Relaxed structures: Fm-3m Ag(111) on R-3m B6As(0001)

13 cells of Ag(111) on 3 of B6As(0001), with [13-4] along [1-100]; the film is strained by +2.0% and +2.0% in the plane and −1.4% along its normal. The learned potential PET-MAD placed the film on the substrate, for up to three pairs of terminations. DFT then relaxed up to 6 Å on each side of the interface, with the rest of the substrate held and the rest of the film rigid, and the same atoms of each slab alone.

The interface (Ag65As30B180), relaxed in r2SCAN+rVV10:
275
Lattice="0 10.6175 0 -9.195 -5.3088 0 0 0 43.2" pbc="T T F"
B -6.931 -0.46 6.807
B -5.324 -0.46 6.802
B -0.801 -0.46 6.807
B -6.13 0.933 6.807
B 0 0.933 6.807
As -3.066 1.768 6.84
B -8.389 4.849 6.802
B -3.866 4.848 6.807
B -2.26 4.849 6.802
B -3.065 6.242 6.807
As -6.131 7.076 6.84
As -0.001 7.076 6.84
B -7.716 -4.454 7.698
B -6.127 -1.708 7.693
B -7.608 0.855 7.699
B -4.652 0.855 7.698
B -1.478 0.855 7.699
B -9.192 3.601 7.693
B -3.062 3.601 7.693
B -4.543 6.163 7.699
B -1.587 6.164 7.698
B -4.713 -0.818 8.348
B -7.778 4.491 8.348
B -1.648 4.491 8.348
B -7.545 -0.818 8.351
B -1.415 -0.818 8.351
B -6.131 1.635 8.355
B -0.001 1.635 8.355
B -4.48 4.491 8.351
B -3.066 6.944 8.355
As -9.194 -1.768 8.841
As -3.064 -1.768 8.841
As -6.129 3.541 8.841
B -6.129 -1.105 9.408
B -5.175 0.548 9.411
B -7.086 0.55 9.412
B -0.956 0.55 9.412
B -9.194 4.204 9.408
B -3.063 4.204 9.408
B -8.24 5.857 9.411
B -4.021 5.859 9.412
B -2.11 5.857 9.411
B -7.084 -4.09 10.563
B -6.13 -2.44 10.562
B -8.242 1.218 10.563
B -4.019 1.218 10.563
B -2.112 1.218 10.563
B -3.065 2.868 10.562
B -5.177 6.527 10.563
B -0.954 6.527 10.563
B 0 8.177 10.562
As -6.13 3.538 11.226
As 0 3.538 11.226
As -3.065 8.847 11.226
B -7.513 -2.741 11.636
B -4.747 -2.741 11.636
B -3.065 0.173 11.636
B -7.812 2.568 11.636
B -4.448 2.568 11.636
B -1.682 2.568 11.636
B -6.13 5.482 11.636
B 0 5.482 11.636
B -1.383 7.877 11.636
B -7.513 -4.338 12.3
B -6.13 -1.942 12.3
B -7.812 0.971 12.3
B -4.448 0.971 12.3
B -1.682 0.971 12.3
B -3.065 3.366 12.3
B -4.747 6.28 12.3
B -1.383 6.28 12.3
B 0 8.675 12.3
As -6.13 0 12.754
As 0 0 12.754
As -3.065 5.309 12.754
B -7.08 -2.991 13.377
B -5.181 -2.991 13.377
B -3.065 0.673 13.377
B -8.245 2.318 13.377
B -4.014 2.318 13.377
B -2.115 2.318 13.377
B -6.13 5.982 13.377
B 0 5.982 13.377
B -0.95 7.627 13.377
B -8.245 -2.318 14.519
B -4.014 -2.318 14.519
B -3.065 -0.673 14.519
B -7.08 2.991 14.519
B -5.181 2.991 14.519
B -0.95 2.991 14.519
B -6.13 4.636 14.519
B 0 4.636 14.519
B -2.115 8.3 14.519
As -6.13 0 15.142
As 0 0 15.142
As -3.065 5.309 15.142
B -7.812 -0.971 15.595
B -4.448 -0.971 15.595
B -1.682 -0.971 15.595
B -6.13 1.942 15.595
B 0 1.942 15.595
B -7.513 4.337 15.595
B -4.747 4.338 15.595
B -1.383 4.338 15.595
B -3.065 7.251 15.595
B -7.812 -2.568 16.26
B -4.448 -2.568 16.26
B -3.065 -0.173 16.26
B -7.513 2.741 16.26
B -4.747 2.741 16.26
B -1.383 2.741 16.26
B -6.13 5.136 16.26
B 0 5.136 16.26
B -1.682 8.05 16.26
As -6.13 -3.539 16.713
As -3.065 1.77 16.713
As 0 7.078 16.713
B -8.245 -1.221 17.336
B -4.014 -1.221 17.336
B -2.115 -1.221 17.336
B -6.13 2.443 17.336
B 0 2.443 17.336
B -7.08 4.087 17.336
B -5.181 4.087 17.336
B -0.95 4.087 17.336
B -3.065 7.752 17.336
B -7.08 -0.548 18.479
B -5.181 -0.548 18.479
B -0.95 -0.548 18.479
B -6.13 1.096 18.479
B 0 1.096 18.479
B -8.245 4.76 18.479
B -4.014 4.761 18.479
B -2.115 4.761 18.479
B -3.065 6.405 18.479
As -6.13 -3.539 19.101
As -3.065 1.77 19.101
As 0 7.078 19.101
B -7.812 -4.51 19.555
B -6.13 -1.597 19.555
B -7.513 0.798 19.555
B -4.747 0.798 19.555
B -1.383 0.798 19.555
B -3.065 3.712 19.555
B -4.448 6.107 19.555
B -1.682 6.107 19.555
B 0 9.021 19.555
B -7.513 -0.798 20.219
B -4.747 -0.798 20.219
B -1.383 -0.798 20.219
B -6.13 1.597 20.219
B 0 1.597 20.219
B -7.812 4.51 20.219
B -4.448 4.51 20.219
B -1.682 4.51 20.219
B -3.065 6.905 20.219
As -3.064 -1.769 20.665
As -6.131 3.54 20.665
As 0 3.538 20.665
B -8.247 -4.762 21.302
B -6.132 -1.097 21.293
B -7.078 0.549 21.293
B -5.179 0.546 21.294
B -0.948 0.547 21.301
B -3.063 4.213 21.294
B -4.015 5.855 21.294
B -2.117 5.858 21.293
B 0 9.524 21.3
B -6.133 -2.441 22.439
B -8.244 1.225 22.438
B -4.014 1.218 22.441
B -3.06 2.87 22.441
B -5.179 6.524 22.441
B -0.956 6.532 22.439
B -2.115 1.222 22.452
B -7.079 6.529 22.454
B 0 8.176 22.451
As -9.192 -1.777 23.048
As -3.06 -1.764 23.049
As -6.135 3.541 23.047
B -7.523 -2.734 23.535
B -3.064 0.16 23.535
B -7.799 2.576 23.529
B -4.465 2.581 23.504
B -1.667 2.578 23.523
B -6.128 5.464 23.526
B 0 5.459 23.5
B -4.726 7.886 23.501
B -1.399 7.885 23.524
B -6.12 -1.897 24.143
B -7.774 0.942 24.141
B -4.492 0.957 24.147
B -1.419 6.255 24.149
B -1.655 0.964 24.184
B -3.066 3.411 24.153
B -7.532 6.263 24.19
B -4.706 6.259 24.151
B -0.004 8.704 24.184
As -6.129 -0.001 24.766
As 0 0 24.794
As -3.063 5.308 24.788
B -5.252 -3.032 25.134
B -9.193 0.76 25.13
B -3.946 2.281 25.137
B -6.978 -3.014 25.214
B -3.09 0.781 25.212
B -8.315 2.246 25.207
B -2.209 2.298 25.201
B -6.098 6.075 25.206
B -0.877 7.552 25.197
Ag -8.25 -2.063 26.895
Ag -3.312 -0.797 26.899
Ag -6.872 2.836 26.906
Ag -1.81 4.034 26.998
Ag -4.833 4.835 26.973
Ag -2.613 7.047 26.977
Ag -1.189 1.24 27.101
Ag -7.553 5.687 27.105
Ag -0.509 8.982 27.099
Ag -5.37 -2.811 27.301
Ag -6.136 -0.012 27.284
Ag -8.95 0.727 27.299
Ag -4.1 2.071 27.303
Ag -7.097 -3.29 29.445
Ag -2.826 0.778 29.443
Ag -8.479 2.463 29.441
Ag -0.703 2.847 29.386
Ag -3.53 3.697 29.446
Ag -6.36 4.474 29.39
Ag -1.455 5.688 29.444
Ag -4.217 6.49 29.436
Ag -2.132 8.553 29.393
Ag -0.005 10.604 29.413
Ag -4.921 -1.216 29.497
Ag -7.785 -0.471 29.493
Ag -5.701 1.639 29.497
Ag -8.727 -3.698 31.751
Ag -6.605 -1.656 31.751
Ag -1.654 -0.431 31.751
Ag -4.483 0.386 31.751
Ag -7.312 1.203 31.751
Ag -2.361 2.428 31.751
Ag -5.19 3.245 31.751
Ag -8.02 4.061 31.751
Ag -0.239 4.47 31.751
Ag -3.068 5.286 31.751
Ag -5.898 6.103 31.751
Ag -0.947 7.328 31.751
Ag -3.776 8.145 31.751
Ag -5.425 -2.886 34.071
Ag -8.254 -2.07 34.071
Ag -3.303 -0.844 34.071
Ag -6.133 -0.028 34.071
Ag -8.962 0.789 34.071
Ag -1.181 1.197 34.071
Ag -4.011 2.014 34.071
Ag -6.84 2.831 34.071
Ag -1.889 4.056 34.071
Ag -4.718 4.873 34.071
Ag -7.547 5.689 34.071
Ag -2.596 6.915 34.071
Ag -0.474 8.956 34.071
Ag -7.075 -3.291 36.393
Ag -4.953 -1.249 36.393
Ag -7.783 -0.432 36.393
Ag -2.832 0.793 36.393
Ag -5.661 1.61 36.393
Ag -8.49 2.426 36.393
Ag -0.71 2.835 36.393
Ag -3.539 3.652 36.393
Ag -6.368 4.468 36.393
Ag -1.417 5.694 36.393
Ag -4.246 6.51 36.393
Ag -2.124 8.552 36.393
Ag -0.002 10.594 36.393

The strained slab of Fm-3m Ag(111) alone (Ag65), relaxed in r2SCAN+rVV10:
65
Lattice="0 10.6175 0 -9.195 -5.3088 0 0 0 22.4" pbc="T T F"
Ag -5.421 -2.868 6.601
Ag -8.25 -2.05 6.601
Ag -3.299 -0.826 6.601
Ag -6.128 -0.008 6.601
Ag -8.957 0.808 6.601
Ag -1.175 1.216 6.601
Ag -4.005 2.033 6.601
Ag -6.835 2.85 6.602
Ag -1.884 4.073 6.601
Ag -4.713 4.89 6.601
Ag -7.543 5.708 6.601
Ag -2.593 6.932 6.601
Ag -0.47 8.974 6.602
Ag -7.078 -3.274 8.892
Ag -4.955 -1.233 8.892
Ag -7.785 -0.416 8.892
Ag -2.833 0.808 8.892
Ag -5.662 1.625 8.892
Ag -8.491 2.443 8.893
Ag -0.711 2.851 8.892
Ag -3.54 3.667 8.892
Ag -6.369 4.485 8.892
Ag -1.419 5.709 8.892
Ag -4.248 6.525 8.892
Ag -2.127 8.567 8.892
Ag -0.004 10.609 8.892
Ag -8.726 -3.689 11.192
Ag -6.604 -1.647 11.192
Ag -1.653 -0.422 11.192
Ag -4.482 0.395 11.192
Ag -7.311 1.212 11.192
Ag -2.36 2.437 11.192
Ag -5.189 3.254 11.192
Ag -8.019 4.07 11.192
Ag -0.238 4.479 11.192
Ag -3.067 5.295 11.192
Ag -5.897 6.112 11.192
Ag -0.946 7.337 11.192
Ag -3.775 8.154 11.192
Ag -5.424 -2.877 13.512
Ag -8.253 -2.06 13.512
Ag -3.302 -0.835 13.512
Ag -6.131 -0.019 13.512
Ag -8.961 0.798 13.512
Ag -1.18 1.206 13.512
Ag -4.01 2.023 13.512
Ag -6.839 2.84 13.512
Ag -1.888 4.065 13.512
Ag -4.717 4.882 13.512
Ag -7.546 5.699 13.512
Ag -2.595 6.924 13.512
Ag -0.473 8.966 13.512
Ag -7.074 -3.281 15.834
Ag -4.952 -1.24 15.834
Ag -7.782 -0.423 15.834
Ag -2.83 0.802 15.834
Ag -5.66 1.619 15.834
Ag -8.489 2.436 15.834
Ag -0.709 2.844 15.834
Ag -3.538 3.661 15.834
Ag -6.367 4.478 15.834
Ag -1.416 5.703 15.834
Ag -4.245 6.519 15.834
Ag -2.123 8.561 15.834
Ag -0.001 10.603 15.834
